Relaxed point defects in Cd2SiO4 (Fd-3m)

Each is one defect in a periodic cell, named by the atoms that it adds and removes. Nearby atoms may have rearranged, and its site needn't be the most stable one. Unless it was free, the lattice is the bulk crystal's, which may come from another functional.

One O vacancy (Cd24O47Si12, charge +2), loosely relaxed in r2SCAN:
83
Lattice="-8.6931 -4.3466 4.3466 -4.3466 4.3466 8.6931 -4.3466 8.6931 -4.3466" pbc="T T T"
O -6.657 6.39 -2.281
Cd -4.366 6.451 -2.112
O -4.502 2.289 -0.08
O -6.384 4.234 -0.109
Cd -2.254 2.227 -0.02
Cd -8.68 4.345 -0.014
O -11.052 4.403 0.048
Cd -6.522 6.508 0.016
O -8.893 6.62 -0.014
O -4.205 6.41 0.155
O -6.665 8.81 0.15
Si -12.425 4.969 0.616
Si -7.588 1.097 1.098
Si -7.604 9.788 1.096
O -12.992 4.404 1.989
O -8.557 0.155 2.062
O -6.64 2.055 2.068
O -4.197 4.47 2.052
O -8.559 8.843 2.094
Cd -10.847 0.037 2.195
Cd -2.274 -0.024 2.218
Cd -4.332 2.171 2.214
Cd -6.513 4.341 2.176
Cd -8.571 6.58 2.237
Cd -10.813 8.792 2.227
O -2 2.267 2.279
O -10.766 2.356 2.275
O -8.888 4.337 2.261
O -6.341 6.645 2.297
O -4.54 -0.156 2.376
Si -9.821 3.339 3.221
Si -5.485 -1.124 3.329
Si -5.394 7.601 3.258
O -8.86 2.393 4.181
O -10.78 4.337 4.152
O -13.055 6.62 4.15
O -6.363 8.532 4.231
O -8.808 11.066 4.234
O -6.438 -0.187 4.332
Cd -8.71 0.051 4.331
Cd -6.553 2.19 4.328
Cd -4.32 4.348 4.342
O -8.636 -2.345 4.405
Cd -13.056 4.345 4.362
Cd -8.641 8.733 4.399
O -10.98 0.156 4.485
O -4.234 2.05 4.509
O -6.639 4.497 4.478
O -8.56 6.418 4.482
Cd -10.804 6.579 4.468
O -10.948 8.843 4.483
Si -7.597 5.442 5.444
Si -11.945 9.788 5.437
Si -11.944 1.098 5.453
O -10.973 2.054 6.401
O -8.563 4.497 6.402
O -15.323 6.39 6.385
O -6.651 6.412 6.391
O -12.89 8.81 6.376
Cd -8.715 2.19 6.488
Cd -10.865 4.34 6.528
Cd -13.026 6.508 6.52
O -8.709 -0.187 6.604
O -6.409 2.343 6.632
O -13.15 4.234 6.658
O -4.451 4.251 6.705
O -10.743 6.645 6.7
O -8.81 8.532 6.677
Si -9.712 -1.124 7.557
Si -5.453 3.268 7.589
Si -9.782 7.602 7.648
O -10.664 -0.156 8.502
O -13.122 2.289 8.539
O -6.335 4.252 8.59
Cd -10.828 2.17 8.708
Cd -8.699 4.346 8.72
Cd -15.154 6.45 8.675
O -8.532 2.05 8.806
O -10.989 4.471 8.844
O -12.885 6.409 8.836
Cd -10.823 -0.024 10.767
Cd -13.061 2.226 10.786
O -10.761 2.267 11.04

One O vacancy (Cd24O47Si12, charge +1, atomic moments summing to 0.7 μB), loosely relaxed in r2SCAN:
83
Lattice="-8.6931 -4.3466 4.3466 -4.3466 4.3466 8.6931 -4.3466 8.6931 -4.3466" pbc="T T T"
O -6.685 6.436 -2.228
Cd -4.387 6.442 -2.119
O -4.509 2.285 -0.11
O -6.383 4.223 -0.123
O -8.891 6.633 -0.056
Cd -2.252 2.218 -0.011
Cd -8.679 4.353 0.005
O -11.043 4.412 0.056
Cd -6.545 6.532 0.057
O -6.623 8.844 0.129
O -4.22 6.413 0.153
Si -12.407 4.983 0.633
Si -7.596 1.105 1.091
Si -7.559 9.826 1.078
O -8.564 0.154 2.047
O -12.983 4.413 1.998
O -4.214 4.489 2.045
O -6.655 2.061 2.069
O -8.488 8.908 2.069
Cd -10.862 0.016 2.179
Cd -2.272 0 2.223
Cd -4.359 2.198 2.185
Cd -6.543 4.359 2.204
Cd -8.728 6.587 2.248
Cd -10.801 8.633 2.24
O -10.764 2.335 2.277
O -2.02 2.288 2.27
O -8.871 4.285 2.271
O -6.41 6.65 2.316
O -4.545 -0.126 2.361
Si -9.809 3.3 3.232
Si -5.486 -1.105 3.308
Si -5.427 7.602 3.252
O -8.842 2.367 4.199
O -10.77 4.285 4.17
O -13.098 6.635 4.152
O -6.373 8.537 4.239
O -6.448 -0.167 4.29
Cd -8.714 0.059 4.327
Cd -4.314 4.347 4.343
Cd -10.794 6.587 4.313
O -8.782 11.052 4.26
O -8.633 -2.342 4.408
Cd -6.513 2.15 4.366
Cd -13.036 4.354 4.362
Cd -8.681 8.683 4.361
O -10.994 0.155 4.477
O -4.187 2.078 4.472
O -6.602 4.445 4.519
O -8.496 6.369 4.545
O -10.972 8.908 4.553
Si -11.95 1.106 5.445
Si -7.561 5.401 5.481
Si -11.963 9.826 5.482
O -10.973 2.061 6.387
O -8.523 4.445 6.439
O -15.269 6.436 6.357
O -6.609 6.373 6.432
O -12.912 8.844 6.418
Cd -8.675 2.15 6.528
Cd -10.837 4.36 6.498
Cd -12.983 6.532 6.496
O -8.751 -0.167 6.593
O -10.725 6.65 6.631
O -6.378 2.264 6.663
O -13.164 4.223 6.658
O -4.445 4.222 6.717
O -8.802 8.537 6.668
Si -9.734 -1.104 7.555
Si -5.438 3.226 7.603
Si -9.789 7.602 7.615
O -10.68 -0.125 8.496
O -13.151 2.285 8.532
O -6.323 4.223 8.596
Cd -10.857 2.198 8.683
Cd -8.698 4.347 8.727
Cd -15.16 6.441 8.654
O -10.996 4.489 8.827
O -12.888 6.413 8.821
O -8.569 2.078 8.854
Cd -10.819 0 10.769
Cd -13.053 2.218 10.789
O -10.771 2.287 11.021

One Si vacancy (Cd24O48Si11, charge -4), loosely relaxed in r2SCAN:
83
Lattice="-8.6931 -4.3466 4.3466 -4.3466 4.3466 8.6931 -4.3466 8.6931 -4.3466" pbc="T T T"
O -6.693 6.377 -2.306
Cd -4.323 6.477 -2.164
O -8.771 6.699 -0.188
O -4.477 2.311 -0.145
O -10.715 4.194 -0.082
O -6.362 4.231 -0.146
Cd -6.514 6.584 -0.056
Cd -2.189 2.178 0.018
Cd -8.646 4.37 -0.017
O -6.714 8.826 0.138
O -4.292 6.371 0.25
Si -7.543 1.094 1.036
Si -7.624 9.79 1.085
O -8.511 0.168 1.959
O -6.589 2.053 2.001
Cd -2.144 0.017 2.145
O -4.254 4.469 2.12
Cd -8.688 6.513 2.14
O -8.558 8.872 2.054
Cd -10.811 -0.056 2.227
Cd -4.325 2.173 2.184
Cd -6.532 4.361 2.161
O -4.439 -0.1 2.258
O -13.118 4.198 2.33
O -10.761 6.623 2.28
O -6.405 6.662 2.318
O -10.674 2.2 2.366
O -2.099 2.356 2.358
O -8.764 4.135 2.354
Si -5.402 -1.06 3.23
Si -9.763 3.218 3.278
Si -5.452 7.617 3.271
O -6.332 -0.071 4.146
O -8.821 -2.03 4.221
O -6.401 8.558 4.24
O -8.865 10.939 4.175
Cd -8.693 0.024 4.345
Cd -6.511 2.161 4.324
O -8.789 2.259 4.253
O -10.687 4.135 4.277
Cd -10.902 6.509 4.343
O -13.227 6.7 4.27
Cd -8.735 8.658 4.306
Cd -4.37 4.342 4.388
Cd -13.062 4.367 4.397
O -11.081 0.169 4.529
O -4.237 2.06 4.471
O -6.662 4.453 4.467
O -8.548 6.376 4.494
O -10.988 8.869 4.481
Si -7.617 5.419 5.424
Si -11.955 9.79 5.416
Si -12.004 1.093 5.496
O -15.342 6.377 6.345
O -12.901 8.826 6.328
O -8.572 4.453 6.379
O -6.679 6.368 6.361
Cd -6.546 0.007 6.493
O -11.04 2.052 6.451
Cd -8.716 2.16 6.529
Cd -10.877 4.361 6.508
Cd -13.092 6.585 6.528
O -6.424 2.287 6.616
O -4.527 4.171 6.611
O -10.72 6.662 6.631
O -8.799 8.56 6.64
O -8.893 -0.072 6.707
O -13.184 4.231 6.678
Si -9.81 -1.06 7.638
Si -5.445 3.226 7.594
Si -9.769 7.617 7.587
O -6.428 4.172 8.513
O -10.782 -0.099 8.598
O -13.185 2.311 8.563
Cd -10.857 2.175 8.716
Cd -8.65 4.341 8.671
O -12.79 6.371 8.749
Cd -15.205 6.472 8.714
O -8.569 2.059 8.803
O -10.919 4.47 8.785
Cd -10.894 0.016 10.89
Cd -13.021 2.176 10.852
O -10.681 2.356 10.94

One Si vacancy (Cd24O48Si11, charge -3, atomic moments summing to 0.9 μB), loosely relaxed in r2SCAN:
83
Lattice="-8.6931 -4.3466 4.3466 -4.3466 4.3466 8.6931 -4.3466 8.6931 -4.3466" pbc="T T T"
O -6.689 6.377 -2.294
Cd -4.339 6.465 -2.153
O -8.794 6.674 -0.164
O -4.477 2.309 -0.142
O -10.734 4.205 -0.063
O -6.367 4.228 -0.144
Cd -2.195 2.185 0.008
Cd -8.64 4.358 -0.022
Cd -6.522 6.569 -0.041
O -6.702 8.815 0.137
O -4.289 6.381 0.233
Si -7.551 1.099 1.039
Si -7.616 9.788 1.085
O -8.526 0.177 1.959
O -6.598 2.057 2.005
Cd -2.159 0.017 2.146
O -4.249 4.473 2.11
O -8.55 8.867 2.06
Cd -10.812 -0.054 2.227
Cd -4.327 2.171 2.183
Cd -6.529 4.356 2.166
Cd -8.677 6.523 2.155
O -4.445 -0.114 2.273
O -10.702 2.236 2.337
O -13.099 4.21 2.308
O -8.785 4.163 2.33
O -10.764 6.614 2.274
O -6.406 6.661 2.318
O -2.088 2.338 2.353
Si -5.413 -1.071 3.24
Si -9.776 3.239 3.263
Si -5.447 7.613 3.271
O -8.822 -2.028 4.22
O -6.336 -0.08 4.163
O -8.807 2.277 4.233
O -13.205 6.675 4.248
O -6.398 8.56 4.237
O -8.842 10.96 4.197
Cd -8.701 0.032 4.338
Cd -6.516 2.161 4.328
O -10.71 4.162 4.255
Cd -8.726 8.659 4.316
Cd -4.365 4.34 4.386
Cd -13.064 4.358 4.402
Cd -10.886 6.521 4.359
O -11.08 0.178 4.514
O -4.23 2.053 4.474
O -6.663 4.452 4.464
O -8.553 6.374 4.487
O -10.981 8.866 4.49
Si -7.619 5.417 5.421
Si -11.955 9.788 5.424
Si -12.001 1.099 5.488
O -15.331 6.376 6.349
O -12.902 8.816 6.339
O -11.036 2.057 6.442
O -8.575 4.451 6.377
O -6.684 6.371 6.356
Cd -6.543 0.019 6.497
Cd -8.713 2.161 6.524
Cd -10.872 4.357 6.51
Cd -13.077 6.571 6.519
O -6.41 2.289 6.63
O -4.51 4.173 6.619
O -10.721 6.661 6.632
O -8.803 8.562 6.642
O -8.876 -0.081 6.703
O -13.183 4.229 6.674
Si -9.8 -1.07 7.627
Si -5.437 3.237 7.603
Si -9.768 7.614 7.592
O -6.42 4.174 8.529
O -10.767 -0.112 8.594
O -13.182 2.309 8.563
Cd -10.858 2.172 8.713
Cd -8.653 4.34 8.675
Cd -15.193 6.461 8.698
O -8.566 2.053 8.81
O -10.929 4.473 8.79
O -12.807 6.381 8.752
Cd -13.032 2.183 10.846
Cd -10.892 0.016 10.878
O -10.687 2.337 10.952

One interstitial O atom (Cd24O49Si12, charge -2), loosely relaxed in r2SCAN:
85
Lattice="-8.6931 -4.3466 4.3466 -4.3466 4.3466 8.6931 -4.3466 8.6931 -4.3466" pbc="T T T"
O -6.63 6.356 -2.31
Cd -4.314 6.551 -2.132
O -4.499 2.315 -0.087
O -6.42 4.211 -0.103
O -8.82 6.542 -0.111
Cd -2.203 2.12 -0.048
Cd -8.775 4.347 -0.007
Cd -6.551 6.51 0.003
O -11.061 4.438 0.136
O -6.641 8.816 0.123
O -4.248 6.424 0.16
Si -7.806 9.708 1.002
Si -7.648 1.115 1.061
Si -11.984 5.403 1.108
O -8.65 0.193 1.975
O -6.668 2.047 2.022
O -10.994 6.367 2.028
O -12.921 4.465 2.109
O -4.251 4.521 2.08
O -4.483 -0.109 2.198
Cd -2.197 -0.008 2.175
Cd -6.558 4.318 2.199
Cd -8.633 6.596 2.19
Cd -4.281 2.219 2.255
O -10.728 2.302 2.303
O -2.003 2.337 2.273
O -8.849 4.254 2.314
O -6.336 6.625 2.352
O -8.403 8.86 2.39
Si -9.788 3.277 3.261
Si -5.417 7.62 3.303
Si -5.381 -0.945 3.404
O -6.894 -0.385 3.949
O -8.813 2.345 4.224
O -10.764 4.22 4.22
O -13.156 6.666 4.201
Cd -6.422 2.009 4.292
Cd -10.88 6.528 4.309
O -6.367 8.556 4.259
O -8.851 11.053 4.278
Cd -8.918 0.078 4.418
Cd -13.093 4.377 4.389
Cd -4.44 4.522 4.434
O -11.013 8.813 4.431
O -11.105 0.123 4.471
O -4.07 2.403 4.508
O -6.708 4.433 4.488
O -8.581 6.38 4.504
Cd -8.765 8.701 4.492
O -8.667 -2.377 4.557
O -4.834 0.234 4.58
Si -7.615 5.423 5.446
Si -11.948 9.767 5.415
Si -11.996 1.11 5.461
O -15.373 6.355 6.326
Cd -6.412 -0.041 6.361
O -10.978 2.042 6.378
O -8.58 4.485 6.421
O -6.635 6.373 6.38
O -12.887 8.79 6.359
Cd -8.6 2.192 6.529
Cd -10.874 4.341 6.507
Cd -13.082 6.523 6.498
Cd -6.52 8.655 6.493
O -6.323 2.312 6.619
O -8.758 -0.113 6.655
O -13.159 4.223 6.679
O -4.489 4.319 6.737
O -10.735 6.655 6.653
O -8.831 8.575 6.718
Si -9.755 -1.054 7.593
Si -5.43 3.292 7.623
Si -9.807 7.604 7.645
O -10.677 -0.064 8.52
O -13.126 2.367 8.629
O -6.451 4.19 8.57
Cd -15.281 6.468 8.59
Cd -10.809 2.182 8.724
Cd -8.751 4.365 8.705
O -8.517 2.047 8.789
O -11.048 4.501 8.796
O -12.933 6.437 8.795
Cd -10.888 -0.062 10.798
O -10.532 2.244 10.975
Cd -12.749 2.332 11.057

One interstitial O atom (Cd24O49Si12, charge -1, atomic moments summing to 0.9 μB), loosely relaxed in r2SCAN:
85
Lattice="-8.6931 -4.3466 4.3466 -4.3466 4.3466 8.6931 -4.3466 8.6931 -4.3466" pbc="T T T"
O -6.666 6.382 -2.284
Cd -4.362 6.53 -2.15
O -4.491 2.311 -0.119
O -6.398 4.231 -0.108
O -8.858 6.515 -0.101
Cd -2.189 2.13 -0.025
Cd -8.71 4.31 -0.019
Cd -6.552 6.552 0.033
O -11.033 4.453 0.139
O -4.242 6.417 0.144
O -6.499 8.86 0.141
Si -7.684 9.737 0.993
Si -7.634 1.1 1.078
Si -11.977 5.415 1.099
O -8.612 0.163 2.013
O -6.659 2.046 2.034
O -12.927 4.461 2.066
O -4.251 4.52 2.066
O -11.009 6.371 2.056
O -4.519 -0.111 2.212
Cd -2.195 0.009 2.195
Cd -4.32 2.236 2.183
Cd -6.546 4.335 2.194
Cd -8.694 6.504 2.206
O -8.481 8.824 2.244
O -10.749 2.306 2.318
O -2.03 2.335 2.288
O -8.834 4.215 2.301
O -6.383 6.642 2.343
Si -9.782 3.265 3.266
Si -5.436 7.623 3.284
Si -5.401 -0.998 3.387
O -6.75 -0.25 4.144
O -8.821 2.323 4.225
O -10.723 4.236 4.229
O -13.162 6.681 4.207
O -6.395 8.573 4.237
O -8.847 11.013 4.249
Cd -6.462 2.083 4.319
Cd -12.988 4.361 4.343
Cd -8.874 0.039 4.395
Cd -4.393 4.487 4.382
Cd -10.884 6.551 4.361
Cd -8.724 8.693 4.431
O -8.625 -2.347 4.518
O -11.083 0.125 4.475
O -4.564 0.16 4.474
O -4.099 2.327 4.466
O -6.684 4.45 4.489
O -8.575 6.388 4.503
O -11 8.839 4.459
Si -7.61 5.427 5.445
Si -11.961 9.778 5.432
Si -11.99 1.113 5.451
O -10.996 2.052 6.388
O -8.573 4.486 6.415
O -15.395 6.373 6.361
O -6.632 6.383 6.385
O -12.912 8.798 6.364
Cd -6.504 -0.026 6.459
Cd -8.657 2.191 6.52
Cd -10.882 4.353 6.53
Cd -13.115 6.498 6.487
Cd -6.527 8.687 6.505
O -6.349 2.295 6.625
O -8.812 -0.1 6.662
O -13.168 4.22 6.673
O -4.49 4.268 6.701
O -10.757 6.663 6.664
O -8.835 8.569 6.678
Si -9.78 -1.052 7.61
Si -5.435 3.271 7.616
Si -9.803 7.615 7.629
O -10.713 -0.076 8.558
O -13.156 2.357 8.611
O -6.43 4.189 8.574
Cd -10.829 2.196 8.744
Cd -8.723 4.36 8.687
Cd -15.262 6.507 8.654
O -8.543 2.052 8.808
O -11.027 4.491 8.812
O -12.932 6.403 8.805
Cd -10.884 -0.008 10.854
Cd -12.919 2.25 10.96
O -10.654 2.307 11.027

One interstitial Cd atom (Cd25O48Si12, charge +2), loosely relaxed in r2SCAN:
85
Lattice="-8.6931 -4.3466 4.3466 -4.3466 4.3466 8.6931 -4.3466 8.6931 -4.3466" pbc="T T T"
O -6.641 6.416 -2.311
Cd -4.374 6.467 -2.163
O -6.377 4.248 -0.176
O -4.466 2.31 -0.09
O -8.818 6.625 -0.134
Cd -6.532 6.572 -0.055
Cd -2.182 2.232 0.044
Cd -8.662 4.299 0.068
O -10.952 4.428 0.127
O -4.23 6.375 0.149
O -6.484 8.834 0.07
Si -7.605 1.064 1.029
Si -11.935 5.352 1.066
Si -7.332 9.781 1.081
O -6.617 2.064 1.929
O -8.56 0.17 2.036
O -12.9 4.428 2.023
Cd -6.271 4.532 2.002
O -8.291 8.804 2.034
Cd -2.146 -0.009 2.126
O -4.104 4.432 2.072
O -10.893 6.217 2.054
Cd -4.403 2.091 2.231
O -10.814 2.332 2.24
Cd -8.652 6.504 2.161
O -4.451 -0.188 2.289
O -2.163 2.244 2.332
O -6.377 6.703 2.267
O -8.75 4.117 2.424
Cd -11.633 8.067 2.714
Si -5.415 -1.176 3.186
Si -9.911 3.252 3.235
Si -5.414 7.635 3.256
Cd -7.147 2.686 3.871
O -6.468 -0.252 4.077
O -13.137 6.768 4.081
O -10.786 4.229 4.22
O -6.376 8.574 4.221
O -8.826 11.026 4.191
Cd -8.71 -0.035 4.31
O -9.129 2.21 4.278
Cd -12.983 4.375 4.313
Cd -8.677 8.762 4.29
O -11.012 0.14 4.419
Cd -4.37 4.317 4.396
O -8.433 6.476 4.447
O -8.525 -2.313 4.525
O -4.042 2.01 4.523
O -6.574 4.608 4.476
Cd -10.577 6.372 4.578
O -10.944 8.808 4.574
Si -11.925 1.086 5.418
Cd -5.7 0.996 5.521
Si -7.554 5.509 5.466
Si -11.955 9.796 5.473
O -8.58 4.529 6.312
O -11.005 2.058 6.393
O -15.157 6.417 6.384
O -6.612 6.418 6.449
O -12.893 8.844 6.429
Cd -8.713 2.211 6.537
Cd -12.942 6.583 6.463
Cd -6.523 8.701 6.494
O -9.209 -0.044 6.56
O -13.175 4.257 6.636
Cd -10.933 4.279 6.59
O -8.817 8.523 6.617
Cd -15.193 8.693 6.562
O -6.478 2.481 6.714
O -4.451 4.256 6.678
O -10.707 6.598 6.729
Si -9.98 -1.093 7.613
Si -9.74 7.604 7.627
Si -5.421 3.357 7.655
O -13.167 2.314 8.547
O -10.838 -0.165 8.639
O -6.392 4.299 8.582
Cd -10.875 2.12 8.671
Cd -8.684 4.36 8.662
Cd -15.182 6.493 8.663
O -8.549 2.006 8.805
O -10.973 4.43 8.834
O -12.892 6.377 8.779
Cd -13.019 2.203 10.857
O -10.724 2.239 10.933

One interstitial Cd atom (Cd25O48Si12, charge +1, atomic moments summing to 0.7 μB), loosely relaxed in r2SCAN:
85
Lattice="-8.6931 -4.3466 4.3466 -4.3466 4.3466 8.6931 -4.3466 8.6931 -4.3466" pbc="T T T"
O -6.63 6.395 -2.308
Cd -4.365 6.475 -2.16
Cd -6.492 8.665 -2.201
O -6.363 4.238 -0.162
O -8.794 6.621 -0.167
O -4.456 2.304 -0.09
Cd -6.507 6.546 -0.037
Cd -2.167 2.256 0.068
Cd -8.657 4.303 0.06
O -10.95 4.449 0.133
O -4.211 6.382 0.144
O -6.476 8.813 0.089
Si -7.605 1.069 1.024
Si -11.935 5.37 1.075
Si -7.325 9.767 1.093
O -6.644 2.093 1.922
O -8.564 0.179 2.033
O -12.904 4.441 2.023
Cd -6.316 4.496 2.05
O -4.117 4.442 2.066
O -10.923 6.241 2.075
Cd -8.683 6.522 2.148
O -8.257 8.789 2.06
O -4.418 -0.208 2.227
Cd -4.438 2.075 2.24
O -10.821 2.359 2.216
O -6.379 6.689 2.275
O -2.213 2.204 2.365
O -8.765 4.153 2.386
Cd -11.684 8.162 2.639
Si -5.385 -1.19 3.13
Si -9.917 3.29 3.21
Si -5.415 7.622 3.262
O -6.418 -0.244 3.973
Cd -7.127 2.563 3.957
O -13.168 6.762 4.099
O -9.17 2.251 4.247
O -10.789 4.277 4.196
O -6.374 8.566 4.227
O -8.808 11.048 4.209
Cd -8.644 0.001 4.345
Cd -12.978 4.379 4.313
Cd -8.694 8.766 4.294
O -11.001 0.145 4.411
Cd -4.416 4.296 4.425
O -6.618 4.587 4.443
O -8.52 -2.293 4.527
O -4.042 1.985 4.543
Cd -10.632 6.435 4.533
O -8.461 6.473 4.452
O -10.957 8.779 4.584
Si -11.915 1.084 5.421
Si -7.569 5.503 5.453
Si -11.95 9.78 5.475
Cd -5.694 0.954 5.57
O -8.581 4.519 6.314
O -10.992 2.069 6.383
O -15.145 6.404 6.391
O -6.613 6.403 6.436
O -12.887 8.828 6.433
Cd -8.645 2.165 6.51
Cd -12.929 6.565 6.47
O -9.335 -0.071 6.584
O -13.165 4.239 6.646
Cd -10.901 4.282 6.564
O -8.809 8.528 6.623
Cd -15.184 8.687 6.572
O -6.436 2.567 6.737
O -4.419 4.299 6.706
O -10.693 6.598 6.721
Si -10.034 -1.122 7.642
Si -9.73 7.599 7.629
Si -5.396 3.403 7.683
Cd -10.871 2.098 8.634
O -13.171 2.298 8.554
Cd -8.66 4.349 8.63
O -6.362 4.343 8.62
O -10.892 -0.193 8.674
Cd -15.183 6.494 8.663
O -8.541 1.988 8.802
O -10.974 4.434 8.829
O -12.897 6.376 8.77
Cd -15.206 4.355 10.848
Cd -12.998 2.229 10.864
O -10.695 2.216 10.883

One interstitial Si atom (Cd24O48Si13, charge +4), loosely relaxed in r2SCAN:
85
Lattice="-8.6931 -4.3466 4.3466 -4.3466 4.3466 8.6931 -4.3466 8.6931 -4.3466" pbc="T T T"
O -6.659 6.441 -2.313
Cd -4.382 6.471 -2.184
O -6.391 4.208 -0.164
O -4.454 2.271 -0.132
Cd -2.181 2.157 0.011
Cd -6.489 6.528 -0.045
O -8.775 6.693 -0.035
Cd -8.668 4.307 0.057
O -10.963 4.453 0.099
O -4.228 6.39 0.133
O -6.474 8.822 0.05
Si -11.945 5.377 1.043
Si -7.605 1.052 1.06
Si -7.192 9.792 1.075
O -8.455 8.941 1.923
Cd -2.133 -0.016 2.04
O -6.604 2.027 1.972
O -12.926 4.438 1.969
Cd -6.385 4.507 2.032
O -10.931 6.273 2.024
O -8.54 0.163 2.103
Cd -4.394 2.189 2.131
O -4.193 4.456 2.056
Cd -8.693 6.409 2.234
O -10.836 2.32 2.251
O -6.443 6.731 2.282
O -4.422 -0.088 2.363
O -2.169 2.235 2.355
O -8.764 4.087 2.403
O -6.414 -1.909 2.45
Cd -11.536 8.213 2.605
Si -9.926 3.243 3.238
Si -5.315 -1.076 3.298
Si -5.445 7.656 3.253
Cd -7.15 2.602 3.927
O -13.123 6.764 4.103
O -8.781 10.925 4.128
O -10.779 4.243 4.214
O -6.436 8.59 4.201
Cd -8.773 -0.027 4.333
O -9.157 2.199 4.288
Cd -12.966 4.365 4.279
Cd -4.382 4.428 4.309
Cd -8.691 8.671 4.374
O -8.54 -2.278 4.494
O -11.053 0.096 4.452
O -6.137 0.096 4.475
O -6.597 4.563 4.483
Cd -10.719 6.417 4.524
O -8.512 6.41 4.487
O -4.139 1.926 4.599
O -10.96 8.841 4.552
Si -11.957 1.086 5.419
Si -5.259 1.076 5.439
Si -7.584 5.459 5.479
Si -11.963 9.814 5.465
O -8.544 4.424 6.339
O -11.055 2.039 6.431
O -6.147 2.058 6.393
O -6.635 6.398 6.437
O -15.145 6.454 6.39
O -12.913 8.88 6.43
Cd -8.778 2.189 6.53
Cd -12.921 6.592 6.507
Cd -6.533 8.698 6.516
O -9.192 -0.051 6.573
O -4.428 4.178 6.577
O -13.219 4.272 6.621
Cd -10.956 4.273 6.576
O -8.827 8.538 6.639
O -10.698 6.581 6.705
Si -9.953 -1.1 7.625
Si -5.325 3.241 7.564
Si -9.748 7.588 7.618
O -6.424 4.088 8.395
O -10.859 -0.18 8.643
O -13.188 2.362 8.566
Cd -10.882 2.155 8.739
Cd -8.715 4.35 8.671
Cd -15.162 6.507 8.695
O -8.567 2.021 8.785
O -10.986 4.418 8.844
O -12.89 6.365 8.812
Cd -10.825 0.102 10.905
Cd -13.056 2.194 10.853

One interstitial Si atom (Cd24O48Si13, charge +3, atomic moments summing to 0.7 μB), loosely relaxed in r2SCAN:
85
Lattice="-8.6931 -4.3466 4.3466 -4.3466 4.3466 8.6931 -4.3466 8.6931 -4.3466" pbc="T T T"
O -6.656 6.427 -2.308
Cd -4.382 6.466 -2.176
O -6.382 4.206 -0.158
O -4.45 2.274 -0.127
O -8.753 6.672 -0.065
Cd -2.175 2.175 0.028
Cd -6.472 6.517 -0.033
Cd -8.665 4.304 0.059
O -10.966 4.464 0.106
O -4.209 6.39 0.138
O -6.483 8.811 0.061
Si -7.605 1.055 1.055
Si -11.95 5.386 1.051
Si -7.219 9.781 1.08
O -8.444 8.919 1.944
Cd -2.13 -0.028 2.04
O -6.625 2.049 1.963
O -12.933 4.439 1.967
O -10.963 6.279 2.044
O -8.541 0.166 2.099
Cd -4.419 2.178 2.147
Cd -6.399 4.494 2.057
O -4.19 4.46 2.054
Cd -10.872 0.013 2.177
O -10.845 2.345 2.233
Cd -8.726 6.442 2.224
O -4.396 -0.107 2.311
O -6.45 6.724 2.285
O -2.199 2.209 2.382
O -8.779 4.117 2.381
Cd -11.539 8.303 2.531
Si -9.935 3.273 3.222
Si -5.284 -1.084 3.267
Si -5.45 7.646 3.255
Cd -7.157 2.547 3.971
O -13.161 6.736 4.138
O -10.791 4.276 4.199
O -6.436 8.583 4.208
O -8.763 10.949 4.156
O -9.195 2.227 4.263
Cd -12.974 4.366 4.28
Cd -4.408 4.403 4.323
Cd -8.719 -0.001 4.367
O -11.035 0.1 4.45
O -6.066 0.078 4.395
Cd -8.711 8.678 4.363
O -8.544 -2.278 4.488
O -6.62 4.561 4.465
O -8.529 6.413 4.49
Cd -10.754 6.459 4.494
O -4.145 1.919 4.604
O -10.979 8.817 4.567
Si -11.939 1.083 5.425
Si -5.271 1.052 5.462
Si -7.593 5.463 5.47
Si -11.963 9.803 5.47
O -8.545 4.421 6.338
O -11.032 2.041 6.429
O -6.075 2.131 6.417
O -15.15 6.439 6.391
O -6.641 6.393 6.435
O -12.913 8.873 6.439
Cd -8.719 2.15 6.509
Cd -12.918 6.582 6.51
O -9.25 -0.086 6.604
O -4.398 4.219 6.602
O -13.216 4.259 6.628
Cd -10.935 4.27 6.552
O -8.821 8.535 6.642
O -10.691 6.579 6.701
Si -5.295 3.263 7.574
Si -9.746 7.584 7.619
Si -9.979 -1.125 7.651
O -6.4 4.109 8.404
O -13.192 2.348 8.564
O -10.888 -0.2 8.668
Cd -10.88 2.14 8.715
Cd -8.708 4.349 8.651
Cd -15.163 6.507 8.688
O -8.564 2.016 8.792
O -10.992 4.419 8.836
O -12.898 6.359 8.805
Cd -10.815 0.101 10.914
Cd -13.05 2.211 10.853
O -10.735 2.43 11.115
